Relaxed structures from a DFT study of NiSi (Pnma); MnP-type structure, axes b < a < c, in biaxial tension in (010)

They can include metastable forms, forms that only their symmetry keeps from distorting, and reference structures, such as a clean host or a free molecule. Many lattices were held, and may come from another functional.

The crystal (NiSi), relaxed in r2SCAN with its biaxial tensile strain held at 0.8% and its other strains free:
{"group": "Pnma", "cell": {"a": 5.15, "b": 3.31, "c": 5.605}, "sites": [["Ni", "4c", 0.007, 0.75, 0.8107], ["Si", "4c", 0.1794, 0.75, 0.419]]}

The crystal (NiSi), relaxed in r2SCAN with its biaxial tensile strain held at 2% and its other strains free:
{"group": "Pnma", "cell": {"a": 5.212, "b": 3.253, "c": 5.672}, "sites": [["Ni", "4c", 0.0059, 0.25, 0.1899], ["Si", "4c", 0.1804, 0.25, 0.5771]]}

The crystal (NiSi), relaxed in r2SCAN with its biaxial tensile strain held at 4% and its other strains free:
{"group": "Pnma", "cell": {"a": 5.314, "b": 3.129, "c": 5.783}, "sites": [["Ni", "4c", 0.005, 0.75, 0.31], ["Si", "4c", 0.1816, 0.75, 0.9293]]}

The crystal (NiSi), relaxed in r2SCAN with its biaxial tensile strain held at 6% and its other strains free:
{"group": "Pnma", "cell": {"a": 5.416, "b": 3.02, "c": 5.894}, "sites": [["Ni", "4c", 0.0043, 0.25, 0.3096], ["Si", "4c", 0.1828, 0.25, 0.9343]]}

The crystal (NiSi), relaxed in r2SCAN with its biaxial tensile strain held at 3% and its other strains free:
{"group": "Pnma", "cell": {"a": 5.263, "b": 3.193, "c": 5.728}, "sites": [["Ni", "4c", 0.0054, 0.75, 0.31], ["Si", "4c", 0.181, 0.75, 0.9262]]}

The crystal (NiSi), relaxed in r2SCAN with its biaxial tensile strain held at 8% and its other strains free:
{"group": "Pnma", "cell": {"a": 5.518, "b": 2.912, "c": 6.006}, "sites": [["Ni", "4c", 0.0041, 0.25, 0.6908], ["Si", "4c", 0.1837, 0.25, 0.0615]]}

The crystal (NiSi), relaxed in r2SCAN with its biaxial tensile strain held at 10% and its other strains free:
{"group": "Pnma", "cell": {"a": 5.62, "b": 2.831, "c": 6.117}, "sites": [["Ni", "4c", 0.0035, 0.25, 0.1911], ["Si", "4c", 0.1847, 0.25, 0.5589]]}

The crystal (NiSi), relaxed in r2SCAN with its biaxial tensile strain held at 12% and its other strains free:
{"group": "Pnma", "cell": {"a": 5.723, "b": 2.769, "c": 6.228}, "sites": [["Ni", "4c", 0.003, 0.25, 0.6914], ["Si", "4c", 0.1856, 0.25, 0.0578]]}

The crystal (NiSi), relaxed in r2SCAN with its biaxial tensile strain held at 14% and its other strains free:
{"group": "Pnma", "cell": {"a": 5.825, "b": 2.713, "c": 6.339}, "sites": [["Ni", "4c", 0.0038, 0.25, 0.3089], ["Si", "4c", 0.1862, 0.25, 0.9423]]}

The crystal (NiSi), relaxed in r2SCAN with its biaxial tensile strain held at 16% and its other strains free:
{"group": "Pnma", "cell": {"a": 5.927, "b": 2.669, "c": 6.451}, "sites": [["Ni", "4c", 0.004, 0.25, 0.3092], ["Si", "4c", 0.1868, 0.25, 0.9413]]}

The crystal (NiSi), relaxed in r2SCAN with its biaxial tensile strain held at 18% and its other strains free:
{"group": "Pnma", "cell": {"a": 6.029, "b": 2.632, "c": 6.562}, "sites": [["Ni", "4c", 0.0073, 0.75, 0.8157], ["Si", "4c", 0.1908, 0.25, 0.5665]]}

The crystal (NiSi), relaxed in r2SCAN with its biaxial tensile strain held at 17% and its other strains free:
{"group": "Pnma", "cell": {"a": 5.978, "b": 2.649, "c": 6.506}, "sites": [["Ni", "4c", 0.0006, 0.25, 0.3109], ["Si", "4c", 0.1883, 0.25, 0.9387]]}

The crystal (NiSi), relaxed in r2SCAN with its biaxial tensile strain held at 20% and its other strains free:
{"group": "Pnma", "cell": {"a": 6.131, "b": 2.663, "c": 6.673}, "sites": [["Ni", "4c", 0.0627, 0.75, 0.6551], ["Si", "4c", 0.2493, 0.75, 0.3619]]}

The crystal (NiSi), relaxed in r2SCAN with its biaxial tensile strain held at 19% and its other strains free:
{"group": "Pnma", "cell": {"a": 6.08, "b": 2.621, "c": 6.617}, "sites": [["Ni", "4c", 0.0217, 0.75, 0.8233], ["Si", "4c", 0.1987, 0.25, 0.5781]]}

The crystal (NiSi), relaxed in r2SCAN with its biaxial tensile strain held at 18.5% and its other strains free:
{"group": "Pnma", "cell": {"a": 6.055, "b": 2.625, "c": 6.59}, "sites": [["Ni", "4c", 0.0148, 0.75, 0.6806], ["Si", "4c", 0.1937, 0.25, 0.929]]}

The crystal (NiSi), relaxed in r2SCAN with its biaxial tensile strain held at 17.57% and its other strains free:
{"group": "Pnma", "cell": {"a": 6.007, "b": 2.639, "c": 6.538}, "sites": [["Ni", "4c", 0.0018, 0.25, 0.6873], ["Si", "4c", 0.1891, 0.75, 0.9367]]}

The crystal (NiSi), relaxed in r2SCAN with its biaxial tensile strain held at 3.5% and its other strains free:
{"group": "Pnma", "cell": {"a": 5.288, "b": 3.16, "c": 5.755}, "sites": [["Ni", "4c", 0.0051, 0.25, 0.31], ["Si", "4c", 0.1813, 0.25, 0.9278]]}

The crystal (NiSi), relaxed in r2SCAN with its biaxial tensile strain held at 2.75% and its other strains free:
{"group": "Pnma", "cell": {"a": 5.25, "b": 3.209, "c": 5.714}, "sites": [["Ni", "4c", 0.0055, 0.25, 0.81], ["Si", "4c", 0.1808, 0.25, 0.4254]]}

The crystal (NiSi), relaxed in r2SCAN with its biaxial tensile strain held at 2.5% and its other strains free:
{"group": "Pnma", "cell": {"a": 5.237, "b": 3.226, "c": 5.7}, "sites": [["Ni", "4c", 0.0056, 0.75, 0.8101], ["Si", "4c", 0.1807, 0.75, 0.4245]]}

The crystal (NiSi), relaxed in PBEsol with its biaxial tensile strain held at 0.8% and its other strains free:
{"group": "Pnma", "cell": {"a": 5.145, "b": 3.323, "c": 5.558}, "sites": [["Ni", "4c", 0.0087, 0.25, 0.3126], ["Si", "4c", 0.1795, 0.25, 0.9159]]}

The crystal (NiSi), relaxed in PBEsol with its biaxial tensile strain held at 2% and its other strains free:
{"group": "Pnma", "cell": {"a": 5.207, "b": 3.263, "c": 5.624}, "sites": [["Ni", "4c", 0.0076, 0.75, 0.812], ["Si", "4c", 0.1806, 0.75, 0.42]]}

The crystal (NiSi), relaxed in PBEsol with its biaxial tensile strain held at 4% and its other strains free:
{"group": "Pnma", "cell": {"a": 5.309, "b": 3.138, "c": 5.734}, "sites": [["Ni", "4c", 0.0063, 0.25, 0.3114], ["Si", "4c", 0.1821, 0.25, 0.9272]]}

The crystal (NiSi), relaxed in PBEsol with its biaxial tensile strain held at 6% and its other strains free:
{"group": "Pnma", "cell": {"a": 5.411, "b": 3.026, "c": 5.844}, "sites": [["Ni", "4c", 0.0054, 0.25, 0.189], ["Si", "4c", 0.1833, 0.25, 0.5671]]}

The crystal (NiSi), relaxed in PBEsol with its biaxial tensile strain held at 3% and its other strains free:
{"group": "Pnma", "cell": {"a": 5.258, "b": 3.204, "c": 5.679}, "sites": [["Ni", "4c", 0.0069, 0.25, 0.1883], ["Si", "4c", 0.1813, 0.25, 0.5764]]}

The crystal (NiSi), relaxed in PBEsol with its biaxial tensile strain held at 2.5% and its other strains free:
{"group": "Pnma", "cell": {"a": 5.232, "b": 3.238, "c": 5.651}, "sites": [["Ni", "4c", 0.0072, 0.75, 0.3119], ["Si", "4c", 0.181, 0.75, 0.9217]]}

The crystal (NiSi), relaxed in PBEsol with its biaxial tensile strain held at 2.75% and its other strains free:
{"group": "Pnma", "cell": {"a": 5.245, "b": 3.222, "c": 5.665}, "sites": [["Ni", "4c", 0.007, 0.25, 0.1882], ["Si", "4c", 0.1811, 0.25, 0.5774]]}

The crystal (NiSi), relaxed in RPBE with its biaxial tensile strain held at 0.8% and its other strains free:
{"group": "Pnma", "cell": {"a": 5.256, "b": 3.335, "c": 5.713}, "sites": [["Ni", "4c", 0.007, 0.25, 0.311], ["Si", "4c", 0.1793, 0.25, 0.9203]]}

The crystal (NiSi), relaxed in RPBE with its biaxial tensile strain held at 2% and its other strains free:
{"group": "Pnma", "cell": {"a": 5.319, "b": 3.271, "c": 5.781}, "sites": [["Ni", "4c", 0.0062, 0.25, 0.1895], ["Si", "4c", 0.1802, 0.25, 0.5756]]}

The crystal (NiSi), relaxed in RPBE with its biaxial tensile strain held at 4% and its other strains free:
{"group": "Pnma", "cell": {"a": 5.423, "b": 3.148, "c": 5.894}, "sites": [["Ni", "4c", 0.0051, 0.75, 0.3099], ["Si", "4c", 0.1817, 0.75, 0.9308]]}

The crystal (NiSi), relaxed in RPBE with its biaxial tensile strain held at 6% and its other strains free:
{"group": "Pnma", "cell": {"a": 5.527, "b": 3.039, "c": 6.007}, "sites": [["Ni", "4c", 0.0043, 0.25, 0.1906], ["Si", "4c", 0.1829, 0.25, 0.5641]]}

The crystal (NiSi), relaxed in RPBE with its biaxial tensile strain held at 3% and its other strains free:
{"group": "Pnma", "cell": {"a": 5.371, "b": 3.203, "c": 5.837}, "sites": [["Ni", "4c", 0.0056, 0.25, 0.6898], ["Si", "4c", 0.181, 0.25, 0.0721]]}

The crystal (NiSi), relaxed in RPBE with its biaxial tensile strain held at 2.5% and its other strains free:
{"group": "Pnma", "cell": {"a": 5.345, "b": 3.235, "c": 5.809}, "sites": [["Ni", "4c", 0.0059, 0.25, 0.8104], ["Si", "4c", 0.1806, 0.25, 0.4262]]}

The crystal (NiSi), relaxed in RPBE with its biaxial tensile strain held at 1.4% and its other strains free:
{"group": "Pnma", "cell": {"a": 5.288, "b": 3.306, "c": 5.747}, "sites": [["Ni", "4c", 0.0066, 0.75, 0.3107], ["Si", "4c", 0.1797, 0.75, 0.9223]]}

The crystal (NiSi), relaxed in RPBE with its biaxial tensile strain held at 1.7% and its other strains free:
{"group": "Pnma", "cell": {"a": 5.303, "b": 3.29, "c": 5.764}, "sites": [["Ni", "4c", 0.0063, 0.25, 0.3106], ["Si", "4c", 0.1799, 0.25, 0.9233]]}
